Relaxed structures: R-3m NaHoS2(10-14) on Fd-3m Ge(100)

1 cell of NaHoS2(10-14) on 2 of Ge(100), with [1-210] along [011]; the film is strained by +1.7% and +0.4% in the plane and −0.2% along its normal. The learned potential PET-MAD placed the film on the substrate, for up to three pairs of terminations. DFT then relaxed up to 6 Å on each side of the interface, with the rest of the substrate held and the rest of the film rigid, and the same atoms of each slab alone.

The interface (32 Ge, 4 H, 7 Ho, 7 Na and 14 S atoms), relaxed in r2SCAN+rVV10:
64
Lattice="4.0008 0 0 0 8.0016 0 0 0 56" pbc="T T F"
H 1.194 2.016 7.463
H 2.812 2.007 7.468
H 1.194 6.016 7.463
H 2.812 6.008 7.468
Ge 0.005 2.009 8.407
Ge 0.005 6.01 8.407
Ge 0.003 0.008 9.784
Ge 0.003 4.009 9.784
Ge 2.004 0.005 11.194
Ge 2.004 4.005 11.194
Ge 2.001 2.005 12.615
Ge 2.001 6.005 12.615
Ge 0 2 14.031
Ge 0 6.001 14.031
Ge 0 0 15.446
Ge 0 4.001 15.446
Ge 2 0 16.86
Ge 2 4.001 16.86
Ge 2 2 18.275
Ge 2 6.001 18.275
Ge 0 2 19.689
Ge 0 6.001 19.689
Ge 0 0 21.104
Ge 0 4.001 21.104
Ge 2 0 22.518
Ge 2 4.001 22.518
Ge 2 2 23.933
Ge 2 6.001 23.933
Ge 0 1.99 25.361
Ge 0.001 6.009 25.352
Ge 3.86 4.006 26.75
Ge 0.028 7.993 26.811
Ge 1.825 3.991 28.2
Ge 2.042 7.994 28.283
Ge 2.758 2.071 29.471
Ge 2.788 5.909 29.453
Ho 3.803 3.965 31.515
Na 3.812 0.037 31.672
S 1.742 2.114 31.686
S 1.724 5.899 31.725
S 3.813 4.039 34.272
Ho 1.817 5.886 34.427
Na 1.826 1.919 34.463
S 3.814 7.771 34.511
S 1.813 5.931 37.133
Na 3.813 3.83 37.212
Ho 3.813 7.831 37.21
S 1.812 1.73 37.29
S 3.814 7.879 39.927
Ho 1.813 1.777 40.004
Na 1.813 5.777 40.006
S 3.812 3.678 40.084
S 1.813 1.825 42.721
Ho 3.813 3.725 42.799
Na 3.813 7.725 42.8
S 1.812 5.626 42.879
S 3.814 3.788 45.541
Na 1.812 1.693 45.637
Ho 1.813 5.655 45.633
S 3.813 7.568 45.631
Ho 3.814 7.748 48.265
Na 3.817 3.609 48.432
S 1.815 5.825 48.36
S 1.815 1.508 48.544

The strained slab of R-3m NaHoS2(10-14) alone (7 Ho, 7 Na and 14 S atoms), relaxed in r2SCAN+rVV10:
28
Lattice="4.0008 0 0 0 8.0016 0 0 0 30.24" pbc="T T F"
S 1.808 2.107 6.616
Na 3.81 7.992 6.706
S 1.808 5.759 6.794
Ho 3.808 3.856 6.899
Na 1.807 1.888 9.497
S 3.808 4.029 9.505
Ho 1.807 5.931 9.508
S 3.808 7.782 9.599
S 1.808 5.957 12.245
Na 3.808 3.856 12.323
Ho 3.808 7.857 12.322
S 1.806 1.757 12.402
S 3.808 7.905 15.039
Ho 1.807 1.803 15.117
Na 1.807 5.804 15.118
S 3.807 3.705 15.196
S 1.808 1.851 17.834
Ho 3.808 3.751 17.911
Na 3.808 7.752 17.912
S 1.806 5.652 17.991
Na 1.807 1.719 20.749
S 3.808 3.814 20.653
Ho 1.808 5.681 20.745
S 3.807 7.594 20.743
Ho 3.808 7.774 23.377
Na 3.811 3.636 23.544
S 1.809 5.851 23.472
S 1.809 1.534 23.656
